Relaxed structures from a DFT study of Ru(EtCp)2 adsorbed on amorphous HfO2 with 6.7 OH per nm²

They can include metastable forms and reference structures, such as a clean host or a free molecule. Learned potentials proposed many of the starting structures, and made any amorphous part.

A slab (C14H32Hf28O63Ru), relaxed in r2SCAN+rVV10 with the first 49 atoms held:
138
Lattice="11.0452 0 0 -0.3012 10.8186 0 0 0 37" pbc="T T F"
H 3.936 6.808 5
O 4.146 7.473 5.655
H 0.503 1.544 6.021
H 2.618 3.776 6.006
O 1.034 0.885 6.479
O 1.971 3.436 6.627
H 6.892 8.544 6.691
O 1.544 9.102 6.869
O 9.528 8.735 7.066
Hf 3.057 7.979 7.209
H 4.377 10.627 7.22
O 2.018 6.307 7.3
O 4.565 9.685 7.311
O 6.901 8.257 7.61
Hf -0.088 9.996 7.559
O 10.165 4.413 7.75
Hf 2.333 1.742 7.914
O 4.261 1.958 7.916
Hf 1.026 4.792 7.981
H 6.879 6.044 7.958
O 9.872 0.572 8.287
O 6.962 5.309 8.578
O 7.571 2.533 8.751
Hf 8.725 8.243 8.782
O 1.72 0.124 8.932
Hf 5.617 9.168 9.042
O 1.548 3.061 9.13
Hf 8.717 4.309 9.109
O 3.958 7.954 9.117
Hf 5.618 2.347 9.356
O 9.403 6.454 9.389
O 10.53 9.066 9.431
O 5.564 0.263 9.567
Hf 8.797 1.012 9.78
O 7.66 9.826 9.836
O 0.983 5.385 9.872
O 5.046 4.194 9.951
O 6.887 7.56 9.973
O 9.74 2.813 10.215
Hf 6.206 5.764 10.69
O 1.466 8.172 10.661
Hf 0.733 10.249 10.7
Hf -0.152 6.857 10.828
Hf 0.517 3.438 10.92
O 7.726 4.499 10.956
O 4.279 2.079 11.061
O 6.846 1.814 11.203
Hf 3.387 7.977 11.179
O 5.192 9.052 11.168
O 9.955 0.166 11.266
O 0.979 1.478 11.342
O 4.173 6.112 11.329
O 2.795 10.178 11.547
Hf 5.151 0.299 11.635
O 10.306 5.039 11.602
Hf 7.385 8.697 11.743
Hf 4.025 4.003 11.772
O 9.409 8.09 11.794
O 2.087 3.874 12.165
O 6.729 6.891 12.466
O 6.692 10.459 12.486
Hf 7.488 3.131 12.592
O 5.776 4.24 12.605
O 0.452 9.906 12.731
O 0.395 6.871 12.924
Hf 10.79 1.067 12.995
O -0.07 3.156 13.236
O 3.019 8.113 13.241
O 8.859 1.729 13.266
O 4.431 0.15 13.528
Hf 10.235 5.153 13.591
O 8.279 4.729 13.748
Hf 10.164 8.596 13.755
O 7.946 8.765 13.836
Hf 2.25 10.086 13.762
H 5.81 4.866 13.91
O 3.215 5.202 14.018
Hf 7.911 0.127 14.139
O 1.566 1.225 14.08
O 6.566 1.867 14.088
Hf 1.864 3.33 14.169
O 3.895 2.851 14.277
Hf 7.431 6.696 14.371
Hf 1.942 6.799 14.381
O 9.63 10.523 14.403
O 9.47 6.843 14.631
O 0.765 5.052 14.829
O 5.9 5.305 14.832
O 0.998 8.622 14.866
Hf 4.927 1.339 15.083
H 7.904 2.959 15.627
O 3.116 10.692 15.713
O 6.224 10.688 15.688
Hf 4.217 4.675 15.804
O 6.653 7.631 15.968
H 6.129 9.755 15.963
O 3.004 6.474 16.163
O 2.396 3.568 16.253
C 8.583 3.316 16.384
H 10.163 1.72 16.495
H 2.509 10.752 16.456
O 5.159 2.837 16.572
H 6.066 7.125 16.552
H 1.706 4.101 16.667
C 9.776 2.672 16.838
H 7.673 5.289 16.963
H 3.198 6.938 16.981
H 5.952 2.913 17.129
C 8.463 4.558 17.084
H 10.533 7.086 17.093
H 8.746 10.588 17.272
O 4.958 5.531 17.486
C 10.372 3.512 17.83
H 0.806 6.225 17.881
C 9.566 4.687 17.984
H 5.626 5.087 18.018
H 9.186 9.042 18.003
H 7.507 9.553 17.984
C -0.122 6.772 18.063
C 8.531 9.909 18.1
H 6.442 0.727 18.314
H 0.232 3.296 18.38
Ru 8.399 2.903 18.516
H 0.121 7.664 18.645
C 9.909 5.891 18.798
C 6.96 1.338 19.039
H 8.997 6.46 19.001
H 5.554 3.059 19.352
C 8.743 10.607 19.436
H 10.1 0.048 19.562
C 8.226 1.028 19.631
C 6.502 2.587 19.569
H 10.316 5.581 19.765
H 8.505 9.908 20.248
C 8.541 2.1 20.529
C 7.485 3.059 20.492
H 9.436 2.164 21.131
H 7.432 3.972 21.065

A slab (C14H32Hf28O63Ru), relaxed in r2SCAN+rVV10 with the first 49 atoms held:
138
Lattice="11.0452 0 0 -0.3012 10.8186 0 0 0 37" pbc="T T F"
H 3.936 6.808 5
O 4.146 7.473 5.655
H 0.503 1.544 6.021
H 2.618 3.776 6.006
O 1.034 0.885 6.479
O 1.971 3.436 6.627
H 6.892 8.544 6.691
O 1.544 9.102 6.869
O 9.528 8.735 7.066
Hf 3.057 7.979 7.209
H 4.377 10.627 7.22
O 2.018 6.307 7.3
O 4.565 9.685 7.311
O 6.901 8.257 7.61
Hf -0.088 9.996 7.559
O 10.165 4.413 7.75
Hf 2.333 1.742 7.914
O 4.261 1.958 7.916
Hf 1.026 4.792 7.981
H 6.879 6.044 7.958
O 9.872 0.572 8.287
O 6.962 5.309 8.578
O 7.571 2.533 8.751
Hf 8.725 8.243 8.782
O 1.72 0.124 8.932
Hf 5.617 9.168 9.042
O 1.548 3.061 9.13
Hf 8.717 4.309 9.109
O 3.958 7.954 9.117
Hf 5.618 2.347 9.356
O 9.403 6.454 9.389
O 10.53 9.066 9.431
O 5.564 0.263 9.567
Hf 8.797 1.012 9.78
O 7.66 9.826 9.836
O 0.983 5.385 9.872
O 5.046 4.194 9.951
O 6.887 7.56 9.973
O 9.74 2.813 10.215
Hf 6.206 5.764 10.69
O 1.466 8.172 10.661
Hf 0.733 10.249 10.7
Hf -0.152 6.857 10.828
Hf 0.517 3.438 10.92
O 7.726 4.499 10.956
O 4.279 2.079 11.061
O 6.846 1.814 11.203
Hf 3.387 7.977 11.179
O 5.192 9.052 11.168
O 9.96 0.164 11.261
O 0.982 1.479 11.341
O 4.173 6.112 11.329
O 2.798 10.178 11.547
Hf 5.15 0.298 11.634
O 10.306 5.039 11.604
Hf 7.386 8.697 11.743
Hf 4.024 4.003 11.769
O 9.409 8.09 11.794
O 2.087 3.871 12.166
O 6.731 6.89 12.465
O 6.692 10.458 12.487
Hf 7.487 3.13 12.594
O 5.774 4.237 12.606
O 0.455 9.905 12.73
O 0.395 6.872 12.925
Hf 10.792 1.066 12.992
O -0.07 3.155 13.238
O 3.021 8.113 13.241
O 8.86 1.725 13.255
O 4.432 0.159 13.529
Hf 10.233 5.152 13.594
O 8.276 4.726 13.752
Hf 10.167 8.594 13.756
O 7.946 8.763 13.837
Hf 2.253 10.088 13.762
H 5.806 4.87 13.909
O 3.217 5.199 14.017
Hf 7.914 0.124 14.139
O 1.567 1.224 14.082
O 6.577 1.866 14.1
Hf 1.864 3.33 14.17
O 3.897 2.851 14.289
Hf 7.431 6.698 14.37
Hf 1.943 6.799 14.38
O 9.633 10.522 14.393
O 9.469 6.841 14.631
O 0.768 5.053 14.825
O 5.894 5.313 14.829
O 1 8.622 14.867
Hf 4.934 1.339 15.089
H 8.295 2.783 15.55
O 3.121 10.69 15.713
O 6.221 10.668 15.682
Hf 4.214 4.672 15.803
H 6.117 9.731 15.939
O 6.641 7.635 15.964
O 2.99 6.467 16.166
O 2.398 3.565 16.255
C 8.842 3.244 16.356
H 6.042 7.124 16.532
H 2.521 10.738 16.462
H 10.635 1.922 16.637
O 5.176 2.842 16.576
H 1.71 4.093 16.678
H 7.569 5.03 16.805
C 10.077 2.804 16.923
C 8.459 4.454 17.018
H 3.192 6.925 16.985
H 9.142 10.69 17.032
H 5.981 2.926 17.111
O 4.955 5.544 17.479
H 9.682 9.127 17.637
H 7.965 9.506 17.619
C 8.957 9.928 17.791
C 10.442 3.742 17.941
C 9.448 4.772 18.001
H 5.608 5.121 18.043
H 6.735 0.546 18.106
H 10.101 6.749 18.342
H 7.629 6.932 18.278
Ru 8.547 2.819 18.474
H 0.273 3.684 18.572
C 7.206 1.135 18.878
C 9.498 5.993 18.862
C 8.128 6.578 19.182
C 9.09 10.524 19.187
H 5.694 2.74 19.294
H 10.423 0.023 19.362
C 8.488 0.869 19.46
C 6.668 2.314 19.487
H 7.493 5.825 19.656
H 10.035 5.752 19.784
H 8.214 7.425 19.863
H 8.882 9.749 19.935
C 8.73 1.895 20.429
C 7.615 2.785 20.448
H 9.617 1.976 21.041
H 7.5 3.649 21.085

A slab (C14H32Hf28O63Ru), relaxed in r2SCAN+rVV10 with the first 49 atoms held:
138
Lattice="11.0452 0 0 -0.3012 10.8186 0 0 0 37" pbc="T T F"
H 3.936 6.808 5
O 4.146 7.473 5.655
H 0.503 1.544 6.021
H 2.618 3.776 6.006
O 1.034 0.885 6.479
O 1.971 3.436 6.627
H 6.892 8.544 6.691
O 1.544 9.102 6.869
O 9.528 8.735 7.066
Hf 3.057 7.979 7.209
H 4.377 10.627 7.22
O 2.018 6.307 7.3
O 4.565 9.685 7.311
O 6.901 8.257 7.61
Hf -0.088 9.996 7.559
O 10.165 4.413 7.75
Hf 2.333 1.742 7.914
O 4.261 1.958 7.916
Hf 1.026 4.792 7.981
H 6.879 6.044 7.958
O 9.872 0.572 8.287
O 6.962 5.309 8.578
O 7.571 2.533 8.751
Hf 8.725 8.243 8.782
O 1.72 0.124 8.932
Hf 5.617 9.168 9.042
O 1.548 3.061 9.13
Hf 8.717 4.309 9.109
O 3.958 7.954 9.117
Hf 5.618 2.347 9.356
O 9.403 6.454 9.389
O 10.53 9.066 9.431
O 5.564 0.263 9.567
Hf 8.797 1.012 9.78
O 7.66 9.826 9.836
O 0.983 5.385 9.872
O 5.046 4.194 9.951
O 6.887 7.56 9.973
O 9.74 2.813 10.215
Hf 6.206 5.764 10.69
O 1.466 8.172 10.661
Hf 0.733 10.249 10.7
Hf -0.152 6.857 10.828
Hf 0.517 3.438 10.92
O 7.726 4.499 10.956
O 4.279 2.079 11.061
O 6.846 1.814 11.203
Hf 3.387 7.977 11.179
O 5.192 9.052 11.168
O 9.959 0.166 11.262
O 0.981 1.48 11.338
O 4.174 6.113 11.33
O 2.798 10.181 11.548
Hf 5.151 0.298 11.634
O 10.302 5.039 11.603
Hf 7.384 8.694 11.743
Hf 4.029 4 11.774
O 9.409 8.092 11.791
O 2.087 3.883 12.158
O 6.736 6.885 12.467
O 6.695 10.459 12.48
Hf 7.488 3.132 12.598
O 5.779 4.246 12.609
O 0.455 9.905 12.728
O 0.394 6.872 12.923
Hf 10.791 1.063 12.988
O -0.068 3.154 13.236
O 3.019 8.113 13.241
O 8.864 1.73 13.266
O 4.442 0.143 13.532
Hf 10.23 5.152 13.592
O 8.28 4.711 13.785
Hf 10.164 8.592 13.75
O 7.94 8.76 13.836
Hf 2.253 10.092 13.763
H 5.8 4.88 13.917
O 3.206 5.205 14.02
Hf 7.911 0.127 14.133
O 1.577 1.224 14.064
O 6.573 1.868 14.087
Hf 1.866 3.338 14.157
O 3.896 2.855 14.255
Hf 7.431 6.7 14.38
Hf 1.936 6.806 14.38
O 9.627 10.514 14.383
O 9.469 6.841 14.624
O 0.759 5.049 14.827
O 5.883 5.326 14.836
O 0.998 8.629 14.864
Hf 4.929 1.352 15.076
H 8.279 2.776 15.744
O 3.116 10.718 15.718
O 6.239 10.694 15.696
Hf 4.204 4.686 15.81
O 6.671 7.642 15.981
H 6.135 9.762 15.971
H 0.195 1.731 16.083
O 2.388 3.566 16.246
O 2.982 6.479 16.166
H 2.504 10.808 16.454
O 5.137 2.857 16.561
C 8.708 3.219 16.631
H 6.093 7.144 16.58
H 1.704 4.105 16.663
H 10.008 0.716 16.758
H 7.4 5.015 16.927
C 10.675 1.546 17.005
H 3.164 6.93 16.993
H 5.906 2.916 17.156
C 9.858 2.751 17.347
C 8.239 4.418 17.254
O 4.917 5.532 17.507
H 7.997 10.279 17.735
H 1.034 0.139 17.844
H 5.917 0.877 18.111
C 0.611 1.117 18.087
H 5.531 5.069 18.085
H 1.433 1.831 18.183
C 10.086 3.677 18.419
C 9.09 4.699 18.363
Ru 8.131 2.756 18.689
C 8.056 10.268 18.827
C 6.522 1.282 18.908
H 7.79 8.118 18.901
H 9.005 5.541 19.033
H 0.117 1.028 19.057
H 6.291 9.027 19.065
H 9.117 10.232 19.089
H 10.872 3.603 19.155
C 7.347 9.013 19.341
C 7.748 0.706 19.362
H 5.334 3.041 19.632
C 6.217 2.423 19.714
H 7.41 8.941 20.429
C 8.198 1.505 20.463
C 7.26 2.561 20.68
H 9.101 1.335 21.031
H 7.323 3.323 21.441

The free adsorbate (C14H18Ru), relaxed in r2SCAN+rVV10:
33
C14H18Ru
Ru -0.298 -0.05 0.101
C -0.309 1.426 -1.5
C 0.691 1.784 -0.539
C 0.784 3.079 0.201
C 1.556 4.136 -0.591
C 1.645 0.716 -0.506
C 1.232 -0.292 -1.431
C 0.02 0.147 -2.045
H -1.168 2.026 -1.761
H -0.224 3.443 0.42
H 1.271 2.909 1.165
H 2.573 3.798 -0.799
H 1.616 5.076 -0.04
H 1.07 4.333 -1.549
H 2.527 0.686 0.115
H 1.751 -1.217 -1.635
H -0.544 -0.389 -2.793
C -1.967 -1.365 0.589
C -0.762 -1.931 1.117
C -0.191 -3.281 0.816
C -0.479 -3.778 -0.595
C -0.235 -0.991 2.06
C -1.104 0.141 2.113
C -2.177 -0.09 1.2
H -2.61 -1.82 -0.149
H 0.889 -3.246 0.985
H -0.59 -4.001 1.541
H -0.109 -3.065 -1.334
H -1.55 -3.904 -0.761
H -0.002 -4.743 -0.773
H 0.669 -1.126 2.636
H -0.975 1.015 2.734
H -3.003 0.577 1.007
